Relaxed surfaces of Nb7Ir22Zn7 (C2/m)

Miller indices refer to the conventional cell with roughly a = 9.5 Å, b = 5.5 Å, c = 40.3 Å, beta = 93.6°. A slab's termination, or an adsorbate's site, needn't be the most stable one. Unless it was free, the lattice is the bulk crystal's, which may come from another functional.

A (001) slab (44 Ir, 14 Nb and 14 Zn atoms), relaxed in r2SCAN:
72
Lattice="5.4912 0 0 2.6903 4.787 0 0 0 52.8755" pbc="T T F"
Zn 3.094 0.174 7.436
Zn 1.668 2.612 7.436
Zn 0.427 0.25 7.467
Zn 4.521 2.645 7.5
Ir 4.448 0.982 9.525
Ir 3.035 3.397 9.525
Zn 1.688 0.988 9.674
Zn 5.814 3.402 9.714
Nb 3.27 1.913 11.779
Ir 7.328 4.288 11.803
Ir 5.957 1.874 11.851
Ir 4.552 4.275 11.851
Nb 0.488 0.285 13.988
Ir 3.24 0.288 14.061
Ir 1.838 2.684 14.061
Ir 4.584 2.682 14.068
Ir 1.874 1.097 16.314
Ir 4.62 1.103 16.302
Ir 3.225 3.487 16.302
Nb 5.975 3.496 16.309
Nb 3.228 1.889 18.509
Ir 6.006 1.898 18.558
Ir 4.597 4.306 18.558
Ir 7.339 4.294 18.578
Nb 0.581 0.34 20.802
Ir 3.323 0.336 20.81
Ir 1.921 2.733 20.81
Zn 4.664 2.729 20.808
Ir 2.003 1.172 23.043
Ir 4.744 1.159 23.063
Ir 3.335 3.567 23.063
Nb 6.115 3.578 23.088
Nb 3.367 1.97 25.291
Ir 6.116 1.974 25.32
Ir 4.717 4.364 25.32
Ir 7.467 4.369 25.308
Nb 0.671 0.392 27.584
Ir 3.413 0.389 27.555
Ir 2.012 2.785 27.555
Ir 4.753 2.781 27.567
Ir 2.035 1.191 29.833
Ir 4.786 1.203 29.812
Ir 3.393 3.582 29.812
Nb 6.105 3.572 29.788
Nb 3.457 2.023 32.074
Ir 6.206 2.027 32.065
Ir 4.807 4.417 32.065
Zn 7.555 4.421 32.068
Ir 3.523 0.465 34.317
Ir 2.131 2.843 34.317
Ir 4.881 2.856 34.298
Nb 0.81 0.474 34.366
Ir 2.164 1.266 36.562
Ir 4.909 1.26 36.574
Ir 3.503 3.662 36.574
Nb 6.245 3.654 36.567
Ir 6.289 2.075 38.814
Ir 4.89 4.466 38.814
Ir 7.636 4.468 38.807
Nb 3.55 2.077 38.887
Ir 3.572 0.489 41.025
Ir 2.176 2.875 41.025
Nb 0.768 0.449 41.096
Ir 4.891 2.862 41.072
Zn 2.349 1.375 43.201
Zn 6.405 3.748 43.162
Ir 5.081 1.381 43.35
Ir 3.693 3.753 43.35
Zn 3.611 2.113 45.409
Zn 6.435 2.189 45.439
Zn 5.061 4.537 45.439
Zn 7.698 4.504 45.375

A (001) slab with H added as an adsorbate (1 H, 44 Ir, 14 Nb and 14 Zn atoms), relaxed in r2SCAN with the first 64 atoms held:
73
Lattice="5.4912 0 0 2.6903 4.787 0 0 0 52.8755" pbc="T T F"
Zn 0.427 0.25 6.217
Zn 3.094 0.174 6.186
Zn 1.668 2.612 6.186
Zn 4.521 2.645 6.25
Ir 4.448 0.982 8.275
Ir 3.035 3.397 8.275
Zn 1.688 0.988 8.424
Zn 5.814 3.402 8.464
Nb 3.27 1.913 10.529
Ir 5.957 1.874 10.601
Ir 4.552 4.275 10.601
Ir 7.328 4.288 10.553
Nb 0.488 0.285 12.738
Ir 3.24 0.288 12.811
Ir 1.838 2.684 12.811
Ir 4.584 2.682 12.818
Ir 1.874 1.097 15.064
Ir 4.62 1.103 15.052
Ir 3.225 3.487 15.052
Nb 5.975 3.496 15.059
Nb 3.228 1.889 17.259
Ir 6.006 1.898 17.308
Ir 4.597 4.306 17.308
Ir 7.339 4.294 17.328
Nb 0.581 0.34 19.552
Ir 3.323 0.336 19.56
Ir 1.921 2.733 19.56
Zn 4.664 2.729 19.558
Ir 2.003 1.172 21.793
Ir 4.744 1.159 21.813
Ir 3.335 3.567 21.813
Nb 6.115 3.578 21.838
Nb 3.367 1.97 24.041
Ir 6.116 1.974 24.07
Ir 4.717 4.364 24.07
Ir 7.467 4.369 24.058
Nb 0.671 0.392 26.334
Ir 3.413 0.389 26.305
Ir 2.012 2.785 26.305
Ir 4.753 2.781 26.317
Nb 6.105 3.572 28.538
Ir 2.035 1.191 28.583
Ir 4.786 1.203 28.562
Ir 3.393 3.582 28.562
Nb 3.457 2.023 30.824
Ir 6.206 2.027 30.815
Ir 4.807 4.417 30.815
Zn 7.555 4.421 30.818
Ir 4.881 2.856 33.048
Nb 0.81 0.474 33.116
Ir 3.523 0.465 33.067
Ir 2.131 2.843 33.067
Ir 2.164 1.266 35.312
Ir 4.909 1.26 35.324
Ir 3.503 3.662 35.324
Nb 6.245 3.654 35.317
Nb 3.55 2.077 37.637
Ir 6.289 2.075 37.564
Ir 4.89 4.466 37.564
Ir 7.636 4.468 37.557
Nb 0.768 0.449 39.846
Ir 3.572 0.489 39.775
Ir 2.176 2.875 39.775
Ir 4.891 2.862 39.822
Zn 6.348 3.714 41.909
Zn 2.35 1.375 41.99
Ir 5.087 1.349 42.089
Ir 3.668 3.774 42.089
Zn 3.712 2.172 44.098
Zn 7.603 4.449 44.088
Zn 6.389 2.137 44.297
Zn 4.993 4.523 44.297
H 1.509 0.883 45.353

A (001) slab with H added as an adsorbate (1 H, 44 Ir, 14 Nb and 14 Zn atoms), relaxed in r2SCAN with the first 64 atoms held:
73
Lattice="5.4912 0 0 2.6903 4.787 0 0 0 52.8755" pbc="T T F"
Zn 0.427 0.25 6.217
Zn 3.094 0.174 6.186
Zn 1.668 2.612 6.186
Zn 4.521 2.645 6.25
Ir 4.448 0.982 8.275
Ir 3.035 3.397 8.275
Zn 1.688 0.988 8.424
Zn 5.814 3.402 8.464
Nb 3.27 1.913 10.529
Ir 5.957 1.874 10.601
Ir 4.552 4.275 10.601
Ir 7.328 4.288 10.553
Nb 0.488 0.285 12.738
Ir 3.24 0.288 12.811
Ir 1.838 2.684 12.811
Ir 4.584 2.682 12.818
Ir 1.874 1.097 15.064
Ir 4.62 1.103 15.052
Ir 3.225 3.487 15.052
Nb 5.975 3.496 15.059
Nb 3.228 1.889 17.259
Ir 6.006 1.898 17.308
Ir 4.597 4.306 17.308
Ir 7.339 4.294 17.328
Nb 0.581 0.34 19.552
Ir 3.323 0.336 19.56
Ir 1.921 2.733 19.56
Zn 4.664 2.729 19.558
Ir 2.003 1.172 21.793
Ir 4.744 1.159 21.813
Ir 3.335 3.567 21.813
Nb 6.115 3.578 21.838
Nb 3.367 1.97 24.041
Ir 6.116 1.974 24.07
Ir 4.717 4.364 24.07
Ir 7.467 4.369 24.058
Nb 0.671 0.392 26.334
Ir 3.413 0.389 26.305
Ir 2.012 2.785 26.305
Ir 4.753 2.781 26.317
Nb 6.105 3.572 28.538
Ir 2.035 1.191 28.583
Ir 4.786 1.203 28.562
Ir 3.393 3.582 28.562
Nb 3.457 2.023 30.824
Ir 6.206 2.027 30.815
Ir 4.807 4.417 30.815
Zn 7.555 4.421 30.818
Ir 4.881 2.856 33.048
Nb 0.81 0.474 33.116
Ir 3.523 0.465 33.067
Ir 2.131 2.843 33.067
Ir 2.164 1.266 35.312
Ir 4.909 1.26 35.324
Ir 3.503 3.662 35.324
Nb 6.245 3.654 35.317
Nb 3.55 2.077 37.637
Ir 6.289 2.075 37.564
Ir 4.89 4.466 37.564
Ir 7.636 4.468 37.557
Nb 0.768 0.449 39.846
Ir 3.572 0.489 39.775
Ir 2.176 2.875 39.775
Ir 4.891 2.862 39.822
Zn 6.429 3.762 41.934
Zn 2.335 1.366 41.954
Ir 5.079 1.404 42.103
Ir 3.712 3.74 42.103
Zn 3.609 2.112 44.136
Zn 7.778 4.551 44.112
Zn 6.444 2.028 44.268
Zn 4.925 4.624 44.268
H 6.413 3.752 44.968
